Relaxed structures: Fm-3m Al(100) on Fm-3m LiI(100)

9 cells of Al(100) on 4 of LiI(100), with [01-1] along [011]; the film is strained by +0.1% and +0.1% in the plane and +0.1% along its normal. The learned potential PET-MAD placed the film on the substrate, for up to three pairs of terminations. DFT then relaxed up to 6 Å on each side of the interface, with the rest of the substrate held and the rest of the film rigid, and the same atoms of each slab alone.

The interface (Al54I28Li28), relaxed in r2SCAN+rVV10:
110
Lattice="8.443 0 0 0 8.443 0 0 0 44.8" pbc="T T F"
I 2.116 2.107 6.64
I 6.337 2.107 6.64
I 2.116 6.328 6.64
I 6.337 6.328 6.64
Li 0.005 0.001 6.905
Li 4.227 0.001 6.905
Li 0.005 4.223 6.905
Li 4.227 4.223 6.905
Li 2.124 2.118 9.568
Li 6.346 2.118 9.568
Li 2.124 6.339 9.568
Li 6.346 6.339 9.568
I 0.003 4.219 9.7
I 4.225 4.219 9.7
I 0.003 8.441 9.7
I 4.225 8.441 9.7
Li 0 0 12.618
Li 4.221 0 12.618
I 2.111 2.111 12.618
I 6.332 2.111 12.618
Li 0 4.221 12.618
Li 4.221 4.221 12.618
I 2.111 6.332 12.618
I 6.332 6.332 12.618
I 0 0 15.603
I 4.221 0 15.603
Li 2.111 2.111 15.603
Li 6.332 2.111 15.603
I 0 4.221 15.603
I 4.221 4.221 15.603
Li 2.111 6.332 15.603
Li 6.332 6.332 15.603
Li 0 0 18.588
Li 4.221 0 18.588
I 2.111 2.111 18.588
I 6.332 2.111 18.588
Li 0 4.221 18.588
Li 4.221 4.221 18.588
I 2.111 6.332 18.588
I 6.332 6.332 18.588
I 4.217 0.006 21.542
I 8.439 0.004 21.536
I 4.217 4.22 21.547
I 8.439 4.222 21.538
Li 2.105 2.116 21.581
Li 6.328 2.115 21.582
Li 2.107 6.337 21.586
Li 6.327 6.337 21.585
Li 4.209 0.001 24.4
Li 4.211 4.227 24.412
Li 8.43 4.233 24.39
Li 8.433 8.44 24.385
I 2.098 6.337 24.53
I 6.327 6.336 24.529
I 2.099 2.112 24.552
I 6.33 2.111 24.552
Al 1.396 1.929 28.175
Al 4.224 1.928 28.178
Al 7.053 1.929 28.175
Al 1.393 4.736 28.174
Al 4.224 4.732 28.159
Al 7.056 4.735 28.174
Al 1.394 7.578 28.176
Al 4.224 7.584 28.165
Al 7.056 7.579 28.175
Al 0.003 0.523 30.14
Al 2.822 0.522 30.125
Al 5.627 0.522 30.125
Al 0.003 3.345 30.135
Al 2.822 3.346 30.12
Al 5.627 3.346 30.12
Al 0.003 6.153 30.123
Al 2.823 6.153 30.106
Al 5.626 6.153 30.106
Al 1.41 1.933 32.039
Al 4.225 1.933 32.039
Al 7.04 1.933 32.04
Al 1.41 4.747 32.039
Al 4.225 4.747 32.041
Al 7.04 4.747 32.039
Al 1.41 7.563 32.04
Al 4.225 7.563 32.04
Al 7.04 7.563 32.04
Al 0.004 0.526 34.08
Al 2.818 0.526 34.08
Al 5.632 0.526 34.08
Al 0.004 3.34 34.08
Al 2.818 3.34 34.08
Al 5.632 3.34 34.08
Al 0.004 6.155 34.08
Al 2.818 6.155 34.08
Al 5.632 6.155 34.08
Al 1.409 1.932 36.093
Al 4.223 1.932 36.093
Al 7.037 1.932 36.093
Al 1.409 4.746 36.093
Al 4.223 4.746 36.093
Al 7.037 4.746 36.093
Al 1.409 7.56 36.093
Al 4.223 7.56 36.093
Al 7.037 7.56 36.093
Al 0.002 0.523 38.122
Al 2.816 0.523 38.122
Al 5.63 0.523 38.122
Al 0.002 3.337 38.122
Al 2.816 3.337 38.122
Al 5.63 3.337 38.122
Al 0.002 6.152 38.122
Al 2.816 6.152 38.122
Al 5.63 6.152 38.122

The strained slab of Fm-3m Al(100) alone (Al54), relaxed in r2SCAN+rVV10:
54
Lattice="8.443 0 0 0 8.443 0 0 0 24" pbc="T T F"
Al 1.412 1.928 7.124
Al 4.226 1.928 7.124
Al 7.041 1.928 7.124
Al 1.412 4.742 7.124
Al 4.226 4.742 7.123
Al 7.041 4.742 7.124
Al 1.412 7.557 7.124
Al 4.226 7.557 7.124
Al 7.041 7.557 7.124
Al 0.005 0.521 9.07
Al 2.819 0.521 9.07
Al 5.634 0.521 9.07
Al 0.005 3.336 9.07
Al 2.819 3.336 9.07
Al 5.634 3.336 9.07
Al 0.005 6.15 9.07
Al 2.819 6.15 9.07
Al 5.634 6.15 9.07
Al 1.412 1.929 10.979
Al 4.227 1.929 10.979
Al 7.041 1.929 10.979
Al 1.412 4.743 10.979
Al 4.227 4.743 10.979
Al 7.041 4.743 10.979
Al 1.412 7.557 10.979
Al 4.227 7.557 10.979
Al 7.041 7.557 10.979
Al 0.005 0.522 13.01
Al 2.82 0.522 13.01
Al 5.634 0.522 13.01
Al 0.005 3.336 13.01
Al 2.82 3.336 13.01
Al 5.634 3.336 13.01
Al 0.005 6.151 13.01
Al 2.82 6.151 13.01
Al 5.634 6.151 13.01
Al 1.41 1.928 15.023
Al 4.224 1.928 15.023
Al 7.039 1.928 15.023
Al 1.41 4.742 15.023
Al 4.224 4.742 15.023
Al 7.039 4.742 15.023
Al 1.41 7.556 15.023
Al 4.224 7.556 15.023
Al 7.039 7.556 15.023
Al 0.003 0.519 17.052
Al 2.817 0.519 17.052
Al 5.632 0.519 17.052
Al 0.003 3.333 17.052
Al 2.817 3.333 17.052
Al 5.632 3.333 17.052
Al 0.003 6.147 17.052
Al 2.817 6.147 17.052
Al 5.632 6.147 17.052
